Relaxed surfaces of Ta7Hf9N24 (R-3)

Miller indices refer to the conventional cell with roughly a = 14.0 Å, c = 8.6 Å. A slab's termination, or an adsorbate's site, needn't be the most stable one. Unless it was free, the lattice is the bulk crystal's, which may come from another functional.

A (0001) slab (36 Hf, 96 N and 28 Ta atoms), relaxed in r2SCAN:
160
Lattice="13.9874 0 0 6.9937 12.1134 0 0 0 25.6121" pbc="T T F"
N 1.666 0.906 7.483
N 12.37 0.989 7.483
N 6.946 10.218 7.483
N 14.189 3.871 7.773
N 10.245 10.003 7.773
N 17.528 10.353 7.773
N 15.63 7.016 7.878
N 12.248 7.183 7.878
N 14.084 10.028 7.878
N 8.937 0.634 7.991
N 3.074 4.057 7.991
N 8.97 7.423 7.991
Ta 0 0 8.172
Hf 13.865 5.946 8.297
Hf 15.893 9.034 8.297
Hf 12.205 9.246 8.297
Ta 12.685 2.734 8.47
Ta 19.265 9.619 8.47
Ta 10.012 11.875 8.47
Ta 10.696 0.18 8.59
Ta 1.802 2.761 8.59
Hf 10.53 6.138 8.574
Hf 17.394 6.05 8.574
Ta 8.484 9.173 8.59
Hf 14.038 12.038 8.574
N 6.664 2.039 8.745
N 8.889 4.752 8.745
N 5.427 5.323 8.745
Hf 8.73 2.697 8.782
Hf 4.965 3.205 8.782
Hf 7.287 6.212 8.782
N 3.521 1.63 9.247
N 10.815 2.234 9.247
N 6.645 8.249 9.247
N 12.099 4.655 9.277
N 17.894 8.151 9.277
N 11.969 11.421 9.277
N 13.955 1.772 9.504
N 19.463 11.2 9.504
N 8.544 11.255 9.504
N 14.093 6.233 10.367
N 12.339 8.905 10.367
N 15.53 9.089 10.367
N 17.182 5.85 10.604
N 10.463 6.421 10.604
N 14.317 11.955 10.604
N 15.884 3.397 10.67
N 8.987 8.772 10.67
N 17.091 12.058 10.67
N 8.563 2.832 10.816
N 5.165 3.282 10.816
N 7.253 5.999 10.816
Ta 12.278 5.325 11.142
Ta 17.224 7.971 11.142
Ta 12.46 10.931 11.142
Hf 6.716 1.86 11.169
Hf 9.018 4.886 11.169
Hf 5.247 5.367 11.169
Hf 3.45 2.018 11.339
Hf 10.514 1.979 11.339
Hf 7.017 8.116 11.339
Ta 13.987 8.076 11.439
Hf 14.236 2.149 11.601
Ta 15.462 5.151 11.572
Ta 10.717 8.261 11.572
Hf 8.73 10.823 11.601
Ta 15.783 10.815 11.572
Hf 18.996 11.255 11.601
N 1.837 0.789 11.84
N 12.386 1.196 11.84
N 6.759 10.128 11.84
N 5.105 0.658 12.096
N 10.865 4.092 12.096
N 13.654 4.207 12.104
N 5.012 7.363 12.096
N 17.504 9.721 12.104
N 10.804 10.298 12.104
N 12.441 7.092 12.367
N 15.612 7.228 12.367
N 13.909 9.907 12.367
N 7.072 2.207 13.245
N 5.369 4.886 13.245
N 8.54 5.021 13.245
N 10.177 1.815 13.508
N 3.477 2.392 13.508
N 15.97 4.75 13.516
N 7.327 7.906 13.508
N 10.116 8.022 13.516
N 15.876 11.455 13.516
N 14.223 1.985 13.772
N 8.595 10.917 13.772
N 19.144 11.324 13.772
Hf 1.985 0.859 14.011
Ta 5.198 1.298 14.041
Hf 12.251 1.29 14.011
Ta 10.264 3.853 14.041
Ta 5.519 6.962 14.041
Hf 6.745 9.965 14.011
Ta 6.994 4.038 14.173
Hf 13.964 3.997 14.273
Hf 10.467 10.135 14.273
Hf 17.531 10.095 14.273
Hf 15.734 6.747 14.443
Hf 11.963 7.227 14.443
Hf 14.265 10.253 14.443
Ta 8.521 1.183 14.47
Ta 3.757 4.143 14.47
Ta 8.703 6.788 14.47
N 13.728 6.114 14.796
N 15.816 8.831 14.796
N 12.418 9.281 14.796
N 3.89 0.056 14.942
N 11.994 3.341 14.942
N 5.097 8.716 14.942
N 6.664 0.158 15.008
N 10.518 5.692 15.008
N 3.799 6.263 15.008
N 5.451 3.025 15.245
N 8.642 3.208 15.245
N 6.888 5.881 15.245
N 1.518 0.914 16.108
N 12.437 0.858 16.108
N 7.026 10.342 16.108
N 9.012 0.692 16.335
N 3.087 3.963 16.335
N 8.882 7.459 16.335
N 14.336 3.864 16.365
N 10.166 9.879 16.365
N 17.46 10.484 16.365
Hf 13.694 5.902 16.83
Hf 16.016 8.909 16.83
Hf 12.251 9.416 16.83
N 15.554 6.791 16.867
N 12.092 7.362 16.867
N 14.317 10.074 16.867
Hf 6.943 0.075 17.038
Ta 12.497 2.941 17.022
Hf 10.451 5.975 17.038
Hf 3.587 6.063 17.038
Ta 19.179 9.353 17.022
Ta 10.285 11.933 17.022
Ta 10.969 0.239 17.142
Ta 1.716 2.495 17.142
Ta 8.296 9.38 17.142
Hf 8.776 2.867 17.315
Hf 5.088 3.079 17.315
Hf 7.116 6.167 17.315
Ta 0 0 17.44
N 12.011 4.69 17.621
N 17.907 8.057 17.621
N 12.044 11.48 17.621
N 6.897 2.085 17.734
N 8.733 4.931 17.734
N 5.351 5.098 17.734
N 3.453 1.76 17.839
N 10.736 2.11 17.839
N 6.792 8.243 17.839
N 14.035 1.896 18.129
N 8.611 11.124 18.129
N 19.315 11.207 18.129

A (40-41) slab (36 Hf, 96 N and 28 Ta atoms), relaxed in r2SCAN:
160
Lattice="13.9874 0 0 6.9937 12.2266 0 0 0 25.7016" pbc="T T F"
N 15.803 9.111 7.548
N 17.318 12.129 7.544
N 5.203 8.982 7.575
N 13.842 0.142 7.758
N 13.905 12.046 7.853
N 3.78 0.06 7.952
N 15.688 2.988 8.001
N 3.841 5.994 8.019
N 12.348 9.322 7.976
N 12.457 2.849 8.106
N 5.005 3.045 8.054
N 6.79 6.13 8.075
Hf 17.494 10.112 8.264
Hf 1.761 0.754 8.355
Ta 5.413 1.033 8.432
Hf 6.677 10.35 8.369
Ta 8.732 0.503 8.511
Ta 3.331 4.102 8.466
Hf 16.092 7.31 8.493
Hf 12.001 0.826 8.582
Hf 6.914 4.054 8.619
Ta 5.305 7.311 8.62
Hf 14.18 9.948 8.58
Hf 10.61 10.196 8.635
Ta 13.963 3.914 8.731
N 9.087 4.844 8.827
N 12.45 5.333 8.884
Hf 12.216 7.401 8.87
N 10.05 8.043 8.851
Ta 10.802 3.827 8.967
Ta 8.487 6.893 8.994
N 7.395 2.04 9.13
N 8.624 10.856 9.131
N 10.093 1.975 9.285
N 15.514 5.341 9.309
N 14.229 7.819 9.349
N 7.134 8.457 9.424
N 19.136 11.01 9.491
N 17.454 8.283 9.646
N 15.878 11.192 9.664
N 5.113 0.83 10.391
N 1.843 1.12 10.379
N 3.524 3.849 10.402
N 6.78 4.29 10.608
N 13.881 3.701 10.667
N 10.873 10.115 10.713
N 12.378 1.225 10.753
N 5.454 6.822 10.817
N 10.868 4.048 10.891
N 8.662 6.828 10.939
N 11.965 7.196 10.948
N 13.633 10.146 10.86
Hf 6.798 2.115 11.191
Ta 15.749 4.804 11.174
Hf 8.951 11.295 11.162
Hf 8.769 4.664 11.293
Ta 12.557 5.254 11.307
Ta 6.86 8.124 11.347
Ta 10.176 8.285 11.302
Hf 10.503 1.882 11.407
Hf 14.047 8.152 11.425
Hf 3.495 1.951 11.456
Hf 19.206 11.443 11.53
Hf 14.191 1.742 11.598
Hf 5.002 4.892 11.611
Ta 17.752 7.955 11.582
Ta 15.49 10.976 11.634
Ta 12.349 11.418 11.668
N 15.967 9.004 11.874
N 5.33 9.295 11.863
N 17.175 12.076 11.94
N 14.315 6.02 12.003
N 8.55 9.332 12.048
N 8.611 2.694 12.065
N 17.104 6.044 12.062
N 7.211 11.889 12.149
N 7.1 0.203 12.186
N 5.185 2.832 12.415
N 3.463 0.025 12.485
N 1.907 3.04 12.504
N 12.081 4.961 13.197
N 10.524 7.976 13.217
N 8.803 5.169 13.286
N 6.887 7.798 13.516
N 10.871 1.957 13.64
N 5.376 5.307 13.637
N 13.77 8.338 13.553
N 13.66 1.981 13.699
N 12.431 10.896 13.654
N 17.794 8.152 13.762
N 15.651 10.933 13.839
N 19.001 11.224 13.828
Ta 8.632 8.809 14.034
Ta 10.222 0.046 14.119
Hf 8.985 3.109 14.09
Hf 13.784 6.259 14.104
Ta 5.491 9.252 14.067
Hf 10.492 6.05 14.246
Hf 15.762 8.784 14.172
Hf 17.472 6.118 14.295
Hf 6.934 12.075 14.277
Ta 15.417 2.746 14.395
Hf 5.218 3.337 14.409
Ta 10.805 11.943 14.4
Ta 14.121 12.104 14.354
Ta 12.225 3.197 14.528
Hf 7.19 5.886 14.511
Hf 12.03 8.932 14.539
N 2.022 0.805 14.754
N 5.326 1.173 14.763
N 3.119 3.953 14.811
N 7.349 10.081 14.841
N 8.533 1.179 14.885
N 15.597 6.776 14.948
N 14.094 4.3 15.035
N 10.108 10.113 14.989
N 7.208 3.711 15.094
N 10.464 4.152 15.299
N 12.145 6.881 15.323
N 8.874 7.171 15.311
N 19.091 9.036 16.037
N 17.514 11.944 16.056
N 15.833 9.217 16.21
N 13.847 11.77 16.278
N 13.746 0.182 16.353
N 12.46 2.66 16.393
N 3.895 6.026 16.417
N 6.593 5.961 16.571
N 12.357 9.371 16.571
Ta 5.5 1.108 16.708
Ta 3.185 4.174 16.734
Hf 1.772 0.6 16.831
N 1.538 2.668 16.818
N 4.9 3.157 16.875
N 10.931 12.184 16.851
Ta 14.012 4.087 16.97
Ta 8.682 0.689 17.082
Hf 7.074 3.947 17.082
Hf 15.973 7.175 17.12
Hf 10.371 10.032 17.066
Hf 6.801 10.279 17.122
Hf 11.882 0.691 17.208
Ta 10.656 3.899 17.236
Ta 5.255 7.498 17.191
Ta 8.574 6.968 17.269
Hf 12.226 7.247 17.346
Hf 14.304 9.878 17.333
Hf 17.475 10.115 17.438
N 7.198 1.871 17.627
N 8.982 4.956 17.647
N 15.517 5.152 17.596
N 10.146 2.007 17.683
N 12.286 5.013 17.701
N 10.208 7.941 17.749
N 8.633 10.905 17.725
N 7.076 8.182 17.848
N 14.133 7.859 17.944
N 15.778 11.245 18.127
N 17.65 8.098 18.158
N 19.166 11.117 18.154
